Relaxed surfaces of CrGe3Sn3Te7 (R3)

Miller indices refer to the conventional cell with roughly a = 11.4 Å, c = 10.7 Å. A slab's termination, or an adsorbate's site, needn't be the most stable one. Unless it was free, the lattice is the bulk crystal's, which may come from another functional.

A (3-2-12) slab (3 Cr, 9 Ge, 9 Sn and 21 Te atoms, net moment 12 μB), relaxed in r2SCAN with the first 14 atoms held:
42
Lattice="9.7669 0 0 1.7268 13.5007 0 0 0 20.7778" pbc="T T F"
Ge 9.714 9.537 10.218
Ge 1.88 13.471 10.208
Te 3.168 0.769 10.323
Te 9.055 2.803 10.313
Sn 2.19 3.793 10.265
Ge 3.874 7.675 10.276
Te 7.134 8.372 10.327
Sn 5.872 11.363 10.296
Sn 6.02 1.859 10.403
Cr 8.02 5.637 10.375
Te 1.099 6.643 10.405
Te 5.278 4.778 10.454
Te 9.006 12.328 10.468
Te 3.042 10.367 10.57
Te 2.429 3.564 7.202
Te 5.874 11.778 7.174
Te 0.501 0.06 7.273
Te 6.167 1.889 7.26
Cr 3.199 0.886 7.442
Sn 0.943 6.671 7.4
Te 4.222 7.472 7.378
Te 9.859 9.516 7.364
Sn 8.652 12.515 7.42
Ge 8.87 2.54 7.505
Ge 6.863 8.201 7.543
Ge 4.858 4.699 7.616
Te 7.954 5.627 7.579
Sn 2.923 10.49 7.555
Ge 2.943 0.842 13.13
Te 8.026 5.559 13.139
Ge 4.784 4.768 13.246
Te 4.103 7.668 13.3
Ge 8.551 12.496 13.282
Te 2.153 13.162 13.265
Sn 8.876 2.63 13.373
Te 2.322 3.632 13.401
Sn 0.97 6.769 13.444
Sn 6.887 8.617 13.355
Te 10.14 9.605 13.41
Cr 3.033 10.476 13.37
Te 6.097 1.685 13.483
Te 5.887 11.446 13.458

A (3-2-12) slab with H added as an adsorbate (3 Cr, 9 Ge, 1 H, 9 Sn and 21 Te atoms, net moment 11 μB), relaxed in r2SCAN with the first 27 atoms held:
43
Lattice="9.7669 0 0 1.7268 13.5007 0 0 0 20.7778" pbc="T T F"
Te 5.874 11.778 5.924
Te 0.501 0.06 6.023
Te 6.167 1.889 6.01
Te 2.429 3.564 5.952
Te 4.222 7.472 6.128
Te 9.859 9.516 6.114
Cr 3.199 0.886 6.192
Sn 0.943 6.671 6.15
Sn 8.652 12.515 6.17
Ge 8.87 2.54 6.255
Te 7.954 5.627 6.329
Ge 6.863 8.201 6.293
Sn 2.923 10.49 6.305
Ge 4.858 4.699 6.366
Sn 2.19 3.793 9.015
Ge 3.874 7.675 9.026
Ge 9.714 9.537 8.968
Sn 5.872 11.363 9.046
Ge 1.88 13.471 8.958
Te 3.168 0.769 9.073
Te 9.055 2.803 9.063
Cr 8.02 5.637 9.125
Te 7.134 8.372 9.077
Sn 6.02 1.859 9.153
Te 5.278 4.778 9.204
Te 1.099 6.643 9.155
Te 9.006 12.328 9.218
Te 3.018 10.388 9.182
Ge 2.925 0.841 11.878
Te 8.022 5.561 11.889
Ge 4.765 4.789 11.985
Te 4.08 7.699 12.005
Te 10.134 9.62 12.044
Cr 2.995 10.49 12.037
Ge 8.506 12.5 12.025
Te 2.138 13.159 11.954
Sn 8.863 2.638 12.116
Te 2.313 3.643 12.15
Sn 6.856 8.634 12.108
Te 6.083 1.697 12.23
Sn 0.96 6.781 12.199
Te 5.859 11.464 12.183
H 3.035 10.49 13.645

A (3-2-12) slab with H added as an adsorbate (3 Cr, 9 Ge, 1 H, 9 Sn and 21 Te atoms, net moment 11 μB), relaxed in r2SCAN with the first 15 atoms held:
43
Lattice="9.7669 0 0 1.7268 13.5007 0 0 0 20.7778" pbc="T T F"
Te 6.097 1.685 6.045
Te 2.322 3.632 6.127
Sn 0.97 6.769 6.083
Te 10.14 9.605 6.118
Te 5.887 11.446 6.07
Sn 8.876 2.63 6.155
Te 4.103 7.668 6.228
Sn 6.887 8.617 6.172
Cr 3.033 10.476 6.158
Ge 8.551 12.496 6.245
Ge 4.784 4.768 6.281
Te 2.153 13.162 6.263
Ge 2.943 0.842 6.398
Te 8.026 5.559 6.388
Te 3.042 10.367 8.958
Sn 6.036 1.813 9.117
Te 5.216 4.788 9.079
Cr 8.024 5.619 9.141
Te 1.185 6.645 9.126
Ge 3.946 7.636 9.122
Te 7.155 8.398 9.149
Ge 9.849 9.525 9.1
Te 8.99 12.326 9.075
Te 3.148 0.762 9.188
Te 9.048 2.732 9.172
Sn 2.207 3.732 9.225
Ge 2.001 13.347 9.156
Sn 5.908 11.37 9.259
Ge 4.819 4.689 11.916
Te 7.956 5.616 11.923
Ge 6.864 8.174 11.949
Ge 8.903 2.464 11.972
Sn 2.913 10.439 11.983
Cr 3.22 0.864 12.115
Sn 0.947 6.681 12.125
Te 4.229 7.447 12.114
Te 9.879 9.491 12.074
Sn 8.681 12.486 12.131
Te 0.562 0.027 12.179
Te 6.175 1.862 12.238
Te 2.402 3.514 12.266
Te 5.894 11.764 12.308
H 3.312 0.925 13.717

A (3-2-12) slab (3 Cr, 9 Ge, 9 Sn and 21 Te atoms, net moment 12 μB), relaxed in r2SCAN with the first 27 atoms held:
42
Lattice="9.7669 0 0 1.7268 13.5007 0 0 0 20.7778" pbc="T T F"
Te 5.874 11.778 5.924
Te 0.501 0.06 6.023
Te 6.167 1.889 6.01
Te 2.429 3.564 5.952
Te 4.222 7.472 6.128
Te 9.859 9.516 6.114
Cr 3.199 0.886 6.192
Sn 0.943 6.671 6.15
Sn 8.652 12.515 6.17
Ge 8.87 2.54 6.255
Te 7.954 5.627 6.329
Ge 6.863 8.201 6.293
Sn 2.923 10.49 6.305
Ge 4.858 4.699 6.366
Sn 2.19 3.793 9.015
Ge 3.874 7.675 9.026
Ge 9.714 9.537 8.968
Sn 5.872 11.363 9.046
Ge 1.88 13.471 8.958
Te 3.168 0.769 9.073
Te 9.055 2.803 9.063
Cr 8.02 5.637 9.125
Te 7.134 8.372 9.077
Sn 6.02 1.859 9.153
Te 5.278 4.778 9.204
Te 1.099 6.643 9.155
Te 9.006 12.328 9.218
Te 3.015 10.388 9.167
Ge 2.939 0.84 11.879
Te 8.021 5.562 11.888
Ge 4.768 4.791 11.99
Te 4.099 7.702 12.039
Cr 3.032 10.487 12.027
Ge 8.538 12.508 12.028
Te 2.141 13.17 12.001
Sn 8.878 2.633 12.123
Sn 6.883 8.634 12.107
Te 10.136 9.616 12.098
Te 6.092 1.699 12.235
Te 2.318 3.643 12.154
Sn 0.963 6.776 12.189
Te 5.867 11.456 12.211

A (3-2-12) slab with CO added as an adsorbate (1 C, 3 Cr, 9 Ge, 1 O, 9 Sn and 21 Te atoms, net moment 12 μB), relaxed in r2SCAN with the first 27 atoms held:
44
Lattice="9.7669 0 0 1.7268 13.5007 0 0 0 20.7778" pbc="T T F"
Te 5.874 11.778 5.924
Te 0.501 0.06 6.023
Te 6.167 1.889 6.01
Te 2.429 3.564 5.952
Te 4.222 7.472 6.128
Te 9.859 9.516 6.114
Cr 3.199 0.886 6.192
Sn 0.943 6.671 6.15
Sn 8.652 12.515 6.17
Ge 8.87 2.54 6.255
Te 7.954 5.627 6.329
Ge 6.863 8.201 6.293
Sn 2.923 10.49 6.305
Ge 4.858 4.699 6.366
Sn 2.19 3.793 9.015
Ge 3.874 7.675 9.026
Ge 9.714 9.537 8.968
Sn 5.872 11.363 9.046
Ge 1.88 13.471 8.958
Te 3.168 0.769 9.073
Te 9.055 2.803 9.063
Cr 8.02 5.637 9.125
Te 7.134 8.372 9.077
Sn 6.02 1.859 9.153
Te 5.278 4.778 9.204
Te 1.099 6.643 9.155
Te 9.006 12.328 9.218
Te 3.011 10.391 9.21
Ge 2.951 0.884 11.876
Te 8.015 5.563 11.894
Ge 4.786 4.814 11.985
Te 4.1 7.625 12.011
Cr 2.973 10.51 11.966
Ge 8.522 12.514 12.022
Te 2.133 13.236 11.963
Sn 8.894 2.616 12.112
Sn 6.894 8.598 12.09
Te 10.086 9.578 12.058
Te 6.099 1.676 12.233
Te 2.314 3.655 12.158
Sn 0.963 6.735 12.181
Te 5.86 11.434 12.17
C 2.961 10.442 13.978
O 2.94 10.411 15.113

A (3-2-12) slab with CO added as an adsorbate (1 C, 3 Cr, 9 Ge, 1 O, 9 Sn and 21 Te atoms, net moment 12 μB), relaxed in r2SCAN with the first 15 atoms held:
44
Lattice="9.7669 0 0 1.7268 13.5007 0 0 0 20.7778" pbc="T T F"
Te 6.097 1.685 6.045
Te 2.322 3.632 6.127
Sn 0.97 6.769 6.083
Te 10.14 9.605 6.118
Te 5.887 11.446 6.07
Sn 8.876 2.63 6.155
Te 4.103 7.668 6.228
Sn 6.887 8.617 6.172
Cr 3.033 10.476 6.158
Ge 8.551 12.496 6.245
Ge 4.784 4.768 6.281
Te 2.153 13.162 6.263
Ge 2.943 0.842 6.398
Te 8.026 5.559 6.388
Te 3.042 10.367 8.958
Sn 6.044 1.821 9.113
Te 5.223 4.787 9.073
Cr 8.034 5.616 9.14
Te 1.203 6.647 9.118
Ge 3.95 7.633 9.107
Te 7.16 8.397 9.14
Ge 9.848 9.517 9.078
Te 8.994 12.325 9.063
Ge 1.976 13.34 9.132
Te 3.161 0.76 9.232
Te 9.061 2.733 9.164
Sn 2.211 3.727 9.204
Sn 5.899 11.36 9.235
Ge 4.86 4.688 11.904
Te 7.969 5.643 11.926
Ge 6.875 8.187 11.941
Ge 8.923 2.455 11.982
Sn 2.915 10.412 11.981
Cr 3.117 0.819 12.055
Sn 0.954 6.692 12.111
Te 4.243 7.427 12.109
Te 9.876 9.481 12.068
Sn 8.715 12.501 12.103
Te 6.267 1.868 12.23
Te 2.132 13.459 12.169
Te 2.435 3.514 12.263
Te 5.875 11.761 12.298
C 3.316 0.896 14.045
O 3.388 0.921 15.178

A (3-2-12) slab (3 Cr, 9 Ge, 9 Sn and 21 Te atoms, net moment 12 μB), relaxed in r2SCAN with the first 15 atoms held:
42
Lattice="9.7669 0 0 1.7268 13.5007 0 0 0 20.7778" pbc="T T F"
Te 6.097 1.685 6.045
Te 2.322 3.632 6.127
Sn 0.97 6.769 6.083
Te 10.14 9.605 6.118
Te 5.887 11.446 6.07
Sn 8.876 2.63 6.155
Te 4.103 7.668 6.228
Sn 6.887 8.617 6.172
Cr 3.033 10.476 6.158
Ge 8.551 12.496 6.245
Ge 4.784 4.768 6.281
Te 2.153 13.162 6.263
Ge 2.943 0.842 6.398
Te 8.026 5.559 6.388
Te 3.042 10.367 8.958
Sn 6.022 1.807 9.116
Te 5.215 4.785 9.084
Cr 8.024 5.615 9.143
Te 1.18 6.636 9.129
Ge 3.946 7.63 9.127
Te 7.152 8.396 9.146
Ge 9.843 9.522 9.105
Te 8.993 12.324 9.075
Ge 1.994 13.342 9.131
Te 3.141 0.76 9.153
Te 9.041 2.722 9.183
Sn 2.2 3.72 9.21
Sn 5.903 11.373 9.24
Ge 4.825 4.699 11.918
Te 7.955 5.624 11.923
Ge 8.928 2.444 11.992
Ge 6.87 8.18 11.951
Sn 2.92 10.434 11.983
Cr 3.25 0.866 12.086
Sn 0.941 6.687 12.127
Te 4.229 7.452 12.114
Te 9.882 9.502 12.07
Sn 8.695 12.477 12.133
Te 0.549 0.022 12.223
Te 6.155 1.847 12.244
Te 2.402 3.528 12.286
Te 5.906 11.739 12.319
